Relaxed point defects in CdZnS2 (I-42d)

Each is one defect in a periodic cell, named by the atoms that it adds and removes. Nearby atoms may have rearranged, and its site needn't be the most stable one. Unless it was free, the lattice is the bulk crystal's, which may come from another functional.

Cd in place of one S atom (Cd13S23Zn12, charge +3, atomic moments summing to 0.5 μB), relaxed in r2SCAN+rVV10:
48
Lattice="2.8189 -8.4567 -5.53 2.8189 8.4567 -5.53 8.4567 -2.8189 5.53" pbc="T T T"
Cd 5.638 -2.823 -8.35
Cd 5.363 3.045 -8.031
Zn 8.727 -0.328 -7.882
S 4.197 -4.385 -6.946
S 7.008 -1.3 -6.868
S 4.237 1.186 -6.913
Zn 5.897 -5.261 -5.818
Zn 5.668 0.03 -5.504
Zn 11.259 0.028 -5.472
Cd 8.423 2.812 -5.472
Zn 5.632 5.563 -5.507
Cd 8.458 -2.83 -5.417
S 4.44 -1.431 -4.194
S 4.388 4.196 -4.152
S 6.858 -4.272 -4.074
S 12.443 -4.257 -4.088
S 10.046 -1.388 -4.134
S 6.879 1.392 -4.102
Cd 2.824 -0.025 -2.965
Cd 8.513 -5.659 -2.758
Zn 5.617 -2.792 -2.772
Zn 5.706 2.866 -2.81
Zn 11.217 -2.805 -2.747
Cd 8.496 0.015 -2.728
Cd 8.468 5.59 -2.72
S 9.807 -9.61 -1.417
S 9.847 -4.052 -1.381
S 4.253 -4.046 -1.369
S 7.076 -1.62 -1.428
S 1.449 -1.528 -1.35
S 4.217 1.516 -1.378
S 9.9 1.62 -1.367
S 7.06 -7.169 -1.343
S 7.013 4.069 -1.347
Cd 10.896 5.486 -0.184
Cd 11.289 -5.59 -0.032
Zn 8.448 -2.831 -0.02
Cd 5.83 -0.015 -0.024
Cd 11.251 -0.032 -0.009
Zn 8.449 2.806 -0.011
Cd 2.409 0.471 0.341
S 9.699 -6.978 1.358
S 7.193 -4.198 1.377
S 4.052 -1.352 1.359
S 9.662 -1.412 1.357
S 7.251 1.419 1.393
Zn 8.394 -5.623 2.718
Zn 8.477 -0.015 2.732

Cd in place of one S atom (Cd13S23Zn12, charge -1, atomic moments summing to 0.5 μB), loosely relaxed in r2SCAN+rVV10:
48
Lattice="2.8189 -8.4567 -5.53 2.8189 8.4567 -5.53 8.4567 -2.8189 5.53" pbc="T T T"
Cd 5.685 -2.7 -8.451
Cd 6.074 2.299 -8.195
Zn 7.966 0.549 -7.352
S 4.244 -4.308 -7.085
S 4.171 1.133 -6.857
S 6.994 -1.41 -6.703
Zn 5.669 -5.622 -5.847
Cd 2.797 -2.954 -5.486
Cd 8.527 -2.963 -5.434
Zn 5.522 -0.1 -5.442
Zn 11.447 -0.065 -5.362
Cd 5.01 -7.543 -4.353
S 12.476 -4.202 -4.257
S 6.95 1.368 -4.259
S 6.818 -4.32 -4.184
S 4.437 4.284 -4.25
S 4.314 -1.484 -4.08
S 10.084 -1.489 -4.111
Zn 5.744 2.862 -2.962
Cd 8.374 -5.749 -2.793
Zn 5.632 -2.881 -2.774
Cd 8.462 -0.052 -2.812
Cd 2.739 0.022 -2.77
Zn 11.267 -2.94 -2.722
S 4.348 1.623 -1.642
S 9.804 -9.603 -1.529
S 1.334 -1.594 -1.461
S 9.863 1.563 -1.468
S 7.083 4.096 -1.511
S 9.833 -4.188 -1.375
S 4.215 -4.05 -1.377
S 7.059 -1.628 -1.414
S 7.201 -7.201 -1.083
Cd 11.25 -11.086 -0.083
Zn 2.826 -2.717 -0.102
Cd 5.587 -0.003 -0.114
Cd 11.3 0.031 -0.053
Zn 8.463 2.838 -0.11
Zn 8.48 -2.854 -0.026
Cd 5.705 -5.472 0.058
S 9.683 -1.367 1.312
S 3.875 -1.203 1.313
S 7.173 1.436 1.253
S 7.272 -4.163 1.472
S 9.96 -7.291 1.586
Cd 5.517 -2.65 2.636
Zn 8.557 -5.762 2.683
Zn 8.438 0.069 2.654

Cd in place of one S atom (Cd13S23Zn12, charge -3, atomic moments summing to 0.5 μB), loosely relaxed in r2SCAN+rVV10:
48
Lattice="2.8189 -8.4567 -5.53 2.8189 8.4567 -5.53 8.4567 -2.8189 5.53" pbc="T T T"
Cd 5.698 -2.591 -8.517
Cd 5.793 2.398 -8.347
Zn 8.637 -0.119 -8.152
S 4.123 -4.179 -7.3
S 7.079 -1.284 -6.851
S 4.147 1.162 -6.802
Cd 2.832 -2.989 -5.475
Zn 5.635 -0.05 -5.502
Cd 3.238 -7.835 -5.388
Cd 8.424 -2.913 -5.428
Zn 11.375 -0.058 -5.331
S 12.578 -4.008 -4.344
S 4.425 -1.52 -4.169
S 6.987 1.364 -4.223
S 4.375 4.235 -4.228
Cd 5.274 -6.551 -4.019
S 6.804 -4.227 -4.04
S 10.011 -1.449 -4.042
Zn 5.761 2.868 -2.963
Cd 2.728 -0.176 -2.889
Zn 11.296 -2.916 -2.752
Cd 8.42 -5.623 -2.677
Zn 11.334 2.774 -2.686
Zn 5.694 -2.79 -2.616
Cd 8.352 -0.102 -2.638
S 4.295 1.535 -1.856
S 9.826 -9.64 -1.414
S 4.185 -4.087 -1.389
S 9.817 1.577 -1.373
S 7.03 4.046 -1.406
S 9.893 -4.088 -1.292
S 1.349 -1.54 -1.3
S 7.194 -7.289 -1.156
S 6.859 -1.454 -1.162
Zn 2.297 2.353 -0.974
Cd 5.678 -5.602 -0.062
Zn 2.826 -2.823 -0.062
Zn 8.379 -2.772 -0.071
Cd 11.205 -0.013 0.03
Zn 8.466 2.888 0.029
Cd 4.724 0.609 0.507
S 7.06 1.483 1.242
S 7.326 -4.308 1.37
S 9.598 -1.406 1.386
S 4.087 -1.692 1.499
S 9.796 -7.139 1.579
Zn 8.239 0.076 2.616
Cd 5.794 -2.934 2.802

Zn in place of one S atom (Cd12S23Zn13, charge +2), relaxed in r2SCAN+rVV10:
48
Lattice="2.8189 -8.4567 -5.53 2.8189 8.4567 -5.53 8.4567 -2.8189 5.53" pbc="T T T"
Cd 5.618 -2.821 -8.382
Cd 5.407 3.008 -8.074
Zn 8.658 -0.295 -7.924
S 4.187 -4.378 -6.97
S 6.985 -1.308 -6.864
S 4.226 1.186 -6.921
Zn 5.756 -5.401 -5.749
Cd 8.446 -2.866 -5.456
Zn 5.631 0.01 -5.491
Zn 11.274 -0.004 -5.506
Cd 8.429 2.805 -5.476
Zn 5.603 5.601 -5.534
Zn 5.28 -7.837 -4.873
S 12.521 -4.188 -4.178
S 4.394 -1.422 -4.164
S 10.031 -1.407 -4.162
S 4.402 4.195 -4.153
S 6.829 -4.287 -4.109
S 6.872 1.384 -4.118
Cd 8.495 -5.659 -2.783
Zn 5.609 -2.805 -2.786
Zn 11.249 -2.825 -2.797
Cd 2.78 -0.039 -2.838
Zn 5.663 2.815 -2.778
Cd 8.481 -0.006 -2.745
Cd 8.489 5.615 -2.744
S 9.85 -9.651 -1.4
S 7.057 -7.188 -1.359
S 4.25 -4.055 -1.37
S 9.855 -4.05 -1.413
S 1.399 -1.581 -1.372
S 7.056 -1.623 -1.421
S 4.206 1.52 -1.378
S 9.887 1.594 -1.391
S 7.026 4.07 -1.39
Cd 11.234 -11.206 -0.004
Cd 11.279 -5.596 -0.035
Zn 8.459 -2.832 -0.026
Cd 5.787 0.007 -0.033
Cd 11.249 -0.025 0.003
Zn 8.481 2.847 -0.038
S 9.702 -7.015 1.339
S 4.033 -1.34 1.339
S 7.207 -4.214 1.362
S 9.672 -1.422 1.366
S 7.259 1.441 1.361
Zn 8.427 -5.624 2.731
Zn 8.448 -0.016 2.72

Zn in place of one S atom (Cd12S23Zn13, charge +4), relaxed in r2SCAN+rVV10:
48
Lattice="2.8189 -8.4567 -5.53 2.8189 8.4567 -5.53 8.4567 -2.8189 5.53" pbc="T T T"
Cd 5.603 -2.796 -8.3
Cd 5.32 3.092 -7.964
Zn 8.728 -0.3 -7.814
S 4.19 -4.394 -6.908
S 4.232 1.194 -6.891
S 6.998 -1.281 -6.848
Zn 5.91 -5.241 -5.81
Zn 5.662 0.04 -5.486
Zn 11.259 0.033 -5.451
Cd 8.409 2.81 -5.459
Cd 8.417 -2.807 -5.364
Zn 5.596 5.463 -5.42
S 4.427 -1.424 -4.185
S 12.461 -4.223 -4.079
S 10.043 -1.375 -4.12
S 6.884 1.383 -4.081
S 4.325 4.162 -4.081
S 6.82 -4.266 -4.042
Cd 2.766 0.036 -3.17
Zn 11.102 2.763 -2.933
Zn 5.578 -2.785 -2.752
Zn 5.775 2.901 -2.841
Cd 8.483 -5.622 -2.729
Zn 11.221 -2.784 -2.744
Cd 8.509 0.02 -2.706
Cd 8.466 5.586 -2.674
S 9.804 -9.6 -1.401
S 9.852 -4.028 -1.377
S 7.039 -1.597 -1.435
S 9.897 1.662 -1.353
S 7.069 -7.147 -1.307
S 4.235 -4.024 -1.321
S 1.484 -1.485 -1.319
S 4.157 1.478 -1.32
S 6.978 4.09 -1.313
Zn 3.021 -0.171 -0.299
Cd 10.868 5.43 -0.266
Zn 8.418 -2.826 -0.064
Cd 11.281 -5.575 -0.041
Cd 5.958 0.023 0.046
Cd 11.234 -0.023 -0.03
Zn 8.448 2.847 0.01
S 9.579 -1.352 1.305
S 9.712 -6.971 1.363
S 7.166 -4.153 1.369
S 4.007 -1.317 1.399
S 7.276 1.49 1.457
Zn 8.472 0.005 2.767

Zn in place of one S atom (Cd12S23Zn13, charge -2), relaxed in r2SCAN+rVV10:
48
Lattice="2.8189 -8.4567 -5.53 2.8189 8.4567 -5.53 8.4567 -2.8189 5.53" pbc="T T T"
Cd 6.007 1.988 -8.461
Cd 5.681 -2.731 -8.42
Zn 8.17 0.433 -7.603
S 4.266 -4.35 -7.039
S 4.171 1.107 -6.826
S 7.035 -1.381 -6.74
Zn 5.711 -5.717 -5.798
Cd 2.793 -2.963 -5.477
Cd 8.561 -2.91 -5.433
Zn 5.571 -0.106 -5.446
Cd 2.857 -8.047 -5.344
Zn 11.502 -0.028 -5.323
Zn 5.198 -7.428 -4.35
S 6.974 1.364 -4.262
S 4.435 4.281 -4.269
S 6.859 -4.256 -4.195
S 12.473 -4.234 -4.236
S 4.316 -1.472 -4.083
S 10.121 -1.471 -4.08
Zn 5.769 2.875 -2.989
Cd 8.324 -5.751 -2.795
Zn 5.598 -2.909 -2.768
Cd 8.454 -0.066 -2.791
Zn 11.276 -2.973 -2.703
Cd 2.723 0.016 -2.75
S 4.379 1.628 -1.707
S 9.81 -9.617 -1.506
S 4.135 -4.171 -1.5
S 7.087 4.106 -1.507
S 9.808 -4.189 -1.361
S 7.003 -1.617 -1.392
S 1.267 -1.485 -1.364
S 9.845 1.569 -1.446
S 7.233 -7.197 -1.039
Zn 2.815 -2.766 -0.197
Cd 5.509 0.032 -0.084
Cd 11.301 0.024 -0.061
Zn 8.441 2.832 -0.079
Cd 5.661 -5.484 -0.021
Zn 8.45 -2.839 -0.021
S 9.674 -1.365 1.314
S 3.804 -1.244 1.286
S 7.148 1.425 1.274
S 7.203 -4.151 1.439
S 9.908 -7.184 1.647
Cd 5.501 -2.611 2.631
Zn 8.512 -5.653 2.735
Zn 8.432 0.064 2.685

Zn in place of one S atom (Cd12S23Zn13, charge -4), loosely relaxed in r2SCAN+rVV10:
48
Lattice="2.8189 -8.4567 -5.53 2.8189 8.4567 -5.53 8.4567 -2.8189 5.53" pbc="T T T"
Cd 5.692 -2.568 -8.467
Cd 5.687 2.443 -8.444
Zn 8.541 -0.032 -8.192
S 4.175 -4.208 -7.235
S 7.117 -1.323 -6.794
S 4.124 1.15 -6.768
Zn 5.205 -5.988 -6.129
Zn 5.648 -0.059 -5.515
Cd 3.232 -7.712 -5.257
Cd 8.361 -2.989 -5.248
S 12.564 -4.018 -4.314
S 6.55 -4.508 -4.183
S 6.954 1.387 -4.209
S 4.386 4.256 -4.184
S 4.386 -1.468 -4.142
S 10.098 -1.414 -4.096
Zn 5.111 -6.659 -3.88
Zn 5.739 2.863 -2.895
Cd 8.315 -5.687 -2.785
Zn 5.578 -2.947 -2.759
Cd 2.72 -0.082 -2.798
Zn 11.288 -2.892 -2.749
Cd 8.458 -0.057 -2.75
Cd 8.549 5.587 -2.7
S 4.302 1.576 -1.662
S 9.873 -9.637 -1.42
S 4.122 -4.073 -1.367
S 9.824 -4.127 -1.397
S 6.959 -1.61 -1.39
S 9.816 1.612 -1.369
S 7.015 4.081 -1.385
S 7.207 -7.296 -1.162
S 1.309 -1.456 -1.237
Cd 5.657 -5.619 -0.114
Zn 8.421 -2.834 -0.053
Cd 11.263 -5.734 0.009
Zn 2.804 -2.759 -0.032
Cd 5.421 -0.009 -0.022
Cd 11.232 0.026 0.021
Zn 8.456 2.917 0.037
Zn 8.649 -8.446 0.19
S 7.095 1.446 1.251
S 7.24 -4.256 1.365
S 9.605 -1.398 1.354
S 4.105 -1.554 1.465
S 9.75 -6.971 1.582
Zn 8.314 0.073 2.656
Zn 8.482 -5.56 2.866

Zn in place of one S atom (Cd12S23Zn13, charge +3, atomic moments summing to 0.5 μB), relaxed in r2SCAN+rVV10:
48
Lattice="2.8189 -8.4567 -5.53 2.8189 8.4567 -5.53 8.4567 -2.8189 5.53" pbc="T T T"
Cd 5.599 -2.801 -8.34
Cd 5.344 3.061 -8.02
Zn 8.705 -0.301 -7.906
S 4.191 -4.393 -6.945
S 7.001 -1.284 -6.875
S 4.224 1.196 -6.905
Zn 5.848 -5.323 -5.791
Cd 13.959 -2.775 -5.547
Zn 5.657 0.031 -5.507
Zn 11.254 0.019 -5.476
Zn 5.616 5.524 -5.487
Cd 8.419 -2.825 -5.408
Cd 8.42 2.794 -5.45
S 4.438 -1.442 -4.2
S 6.826 -4.285 -4.076
S 12.495 -4.188 -4.141
S 10.033 -1.392 -4.135
S 6.862 1.38 -4.084
S 4.357 4.188 -4.118
Cd 2.797 -0.038 -3.023
Cd 8.495 -5.651 -2.758
Zn 5.598 -2.802 -2.76
Zn 11.231 -2.809 -2.763
Zn 5.694 2.859 -2.806
Cd 8.501 0.015 -2.721
Cd 8.483 5.59 -2.675
S 9.825 -9.624 -1.389
S 9.852 -4.048 -1.391
S 7.059 -1.613 -1.431
S 9.901 1.631 -1.37
S 7.055 -7.17 -1.339
S 4.249 -4.06 -1.346
S 1.473 -1.533 -1.346
S 4.157 1.45 -1.331
S 6.98 4.075 -1.344
Cd 11.278 -5.599 -0.04
Zn 8.441 -2.83 -0.04
Cd 5.874 0.003 0.005
Cd 11.237 -0.025 -0.005
Zn 8.475 2.857 -0.025
Zn 2.617 0.187 0.067
S 9.635 -1.403 1.347
S 4.016 -1.312 1.333
S 9.684 -6.973 1.36
S 7.18 -4.178 1.374
S 7.279 1.464 1.398
Zn 8.376 -5.61 2.707
Zn 8.455 -0.012 2.741

Zn in place of one S atom (Cd12S23Zn13, charge -1, atomic moments summing to 0.5 μB), relaxed in r2SCAN+rVV10:
48
Lattice="2.8189 -8.4567 -5.53 2.8189 8.4567 -5.53 8.4567 -2.8189 5.53" pbc="T T T"
Cd 5.674 -2.719 -8.416
Cd 6.17 2.222 -8.244
Zn 8.133 0.414 -7.577
S 4.239 -4.337 -7.057
S 4.224 1.146 -6.886
S 7.027 -1.392 -6.722
Zn 5.601 -5.725 -5.806
Cd 2.884 -8.201 -5.598
Cd 2.871 2.839 -5.6
Zn 5.561 -0.093 -5.458
Cd 8.495 -2.975 -5.409
Zn 11.441 -0.062 -5.355
Zn 5.006 -7.528 -4.373
S 12.526 -4.171 -4.257
S 6.786 -4.351 -4.177
S 6.93 1.373 -4.222
S 4.433 4.285 -4.234
S 4.332 -1.487 -4.109
S 10.067 -1.488 -4.104
Zn 5.729 2.869 -2.923
Cd 8.387 -5.724 -2.784
Zn 5.612 -2.898 -2.77
Cd 8.448 -0.056 -2.783
Cd 2.751 0.007 -2.8
Zn 11.287 -2.927 -2.728
S 4.323 1.613 -1.63
S 9.805 -9.612 -1.521
S 1.329 -1.58 -1.472
S 9.865 1.563 -1.455
S 7.082 4.115 -1.494
S 9.839 -4.16 -1.367
S 4.191 -4.077 -1.374
S 7.018 -1.626 -1.394
S 7.208 -7.19 -1.088
Zn 2.797 -2.715 -0.101
Cd 5.565 0.023 -0.091
Zn 8.492 2.868 -0.097
Cd 11.236 -5.778 0.047
Zn 8.46 -2.845 -0.013
Cd 5.681 -5.508 0.062
S 9.689 -1.36 1.304
S 3.769 -1.101 1.329
S 7.18 1.455 1.254
S 7.231 -4.152 1.471
S 9.951 -7.29 1.597
Cd 5.473 -2.609 2.634
Zn 8.537 -5.751 2.679
Zn 8.434 0.071 2.654

Zn in place of one S atom (Cd12S23Zn13, charge -3, atomic moments summing to 0.5 μB), relaxed in r2SCAN+rVV10:
48
Lattice="2.8189 -8.4567 -5.53 2.8189 8.4567 -5.53 8.4567 -2.8189 5.53" pbc="T T T"
Cd 5.682 -2.596 -8.468
Cd 5.676 2.345 -8.423
Zn 8.546 0.04 -8.102
S 4.189 -4.237 -7.214
S 7.097 -1.294 -6.821
S 4.098 1.133 -6.753
Zn 5.261 -6.02 -6.161
Zn 5.632 -0.058 -5.501
Cd 3.185 -7.698 -5.275
Cd 8.379 -2.942 -5.343
Zn 11.462 -0.014 -5.312
S 12.56 -4.04 -4.306
S 6.666 -4.416 -4.175
S 6.948 1.382 -4.207
S 4.398 4.265 -4.196
S 4.38 -1.488 -4.15
S 10.069 -1.454 -4.083
Zn 5.147 -6.643 -3.915
Zn 5.734 2.868 -2.903
Cd 8.313 -5.714 -2.759
Cd 2.725 -0.097 -2.814
Zn 5.585 -2.935 -2.75
Zn 11.278 -2.93 -2.735
Cd 8.458 -0.045 -2.746
S 4.325 1.544 -1.69
S 9.844 -9.623 -1.432
S 9.816 -4.152 -1.376
S 4.117 -4.107 -1.398
S 6.973 -1.609 -1.384
S 9.825 1.606 -1.374
S 7.02 4.092 -1.402
S 1.303 -1.438 -1.239
S 7.21 -7.282 -1.109
Cd 5.645 -5.6 -0.086
Zn 2.805 -2.764 -0.067
Cd 11.259 -5.77 0.019
Zn 8.419 -2.845 -0.035
Cd 5.459 0.005 -0.023
Cd 11.23 0.032 0.036
Zn 8.464 2.918 0.014
S 7.106 1.467 1.256
S 7.222 -4.244 1.389
S 4.041 -1.474 1.434
S 9.607 -1.4 1.36
S 9.767 -7.008 1.613
Zn 8.316 0.078 2.657
Cd 5.674 -2.812 2.78
Zn 8.488 -5.558 2.865

One Zn vacancy (Cd24S48Zn23, charge -2), relaxed in r2SCAN+rVV10:
95
Lattice="-8.4567 -8.4567 -5.53 8.4567 -8.4567 -5.53 5.6378 -5.6378 11.0601" pbc="T T T"
S 1.594 -15.501 -9.672
Cd -0.058 -14.191 -8.213
S 1.353 -18.048 -6.865
S -4.222 -12.522 -6.901
S 1.407 -12.531 -6.923
Cd 2.734 -19.645 -5.6
Cd 2.73 -14.172 -5.454
Zn -0.007 -11.312 -5.541
Zn 5.637 -11.274 -5.515
Cd -2.812 -8.467 -5.534
Cd 2.812 -8.472 -5.525
Cd 8.449 -8.46 -5.484
S 1.133 -15.559 -4.196
S 4.389 -12.702 -4.171
S -4.391 -9.876 -4.162
S 4.388 -7.048 -4.16
S 4.379 -18.324 -4.136
S -1.242 -12.694 -4.143
S 1.224 -9.889 -4.147
S 6.85 -9.869 -4.136
S -1.238 -7.047 -4.141
Cd 2.725 -16.857 -2.838
Zn 0.071 -14.135 -2.804
Zn 5.627 -14.08 -2.759
Cd -2.827 -11.305 -2.772
Cd 2.843 -11.285 -2.753
Zn -0.002 -8.471 -2.762
Cd 2.829 -5.637 -2.764
Cd 8.507 -11.184 -2.689
Zn -5.683 -8.532 -2.733
Zn 5.677 -8.382 -2.718
Cd -2.847 -5.649 -2.747
S 4.232 -20.974 -1.37
S -1.412 -15.315 -1.386
S 4.22 -15.342 -1.391
S 1.414 -12.851 -1.364
S 7.036 -12.842 -1.401
S -1.423 -9.694 -1.377
S 4.234 -9.696 -1.383
S -4.248 -7.224 -1.383
S 1.405 -7.224 -1.38
S -1.415 -4.058 -1.385
S 7.095 -7.318 -1.322
Cd 5.709 -5.721 -0.063
Cd 5.621 -16.92 0.001
Zn 2.829 -14.097 -0.003
Zn 8.44 -14.059 -0.01
Cd -0.002 -11.274 0.002
Zn -2.858 -8.462 0.002
Zn 2.855 -8.448 0.002
Cd 0.001 -5.634 0.015
Zn 2.82 -2.833 0.003
Cd 5.719 -11.202 0.066
S 7.313 -9.815 1.328
S 4.063 -18.342 1.391
S 1.58 -15.513 1.379
S 7.222 -15.503 1.37
S -1.595 -12.685 1.392
S 4.061 -12.677 1.367
S 9.684 -12.675 1.382
S 1.587 -9.857 1.382
S -1.597 -7.049 1.379
S 4.069 -7.045 1.398
S 1.572 -4.219 1.395
Zn 8.376 -11.238 2.724
Cd 5.732 -8.51 2.687
Zn 2.814 -16.936 2.759
Zn 8.432 -16.926 2.77
Cd -0.003 -14.104 2.763
Cd 5.634 -14.087 2.751
Cd 11.257 -14.074 2.756
Zn -2.845 -11.265 2.762
Zn 2.834 -11.275 2.758
Cd -0.004 -8.449 2.763
Zn 2.832 -5.634 2.759
S 4.23 -15.684 4.135
S 9.863 -15.692 4.139
S 1.416 -12.51 4.141
S 9.861 -10.057 4.135
S -1.408 -10.044 4.145
S 4.232 -10.027 4.139
S 1.4 -6.861 4.149
S 7.034 -12.528 4.165
S 4.205 -4.391 4.171
Zn -0.011 -11.29 5.536
Zn 5.623 -11.273 5.524
Zn 11.261 -11.263 5.525
Cd 8.457 -8.461 5.485
Cd 2.821 -8.45 5.518
Zn 5.636 -5.64 5.513
S 1.232 -9.859 6.903
S 6.874 -9.865 6.91
S 4.402 -7.041 6.919
Zn 5.631 -8.461 8.293
S 7.039 -7.223 9.681
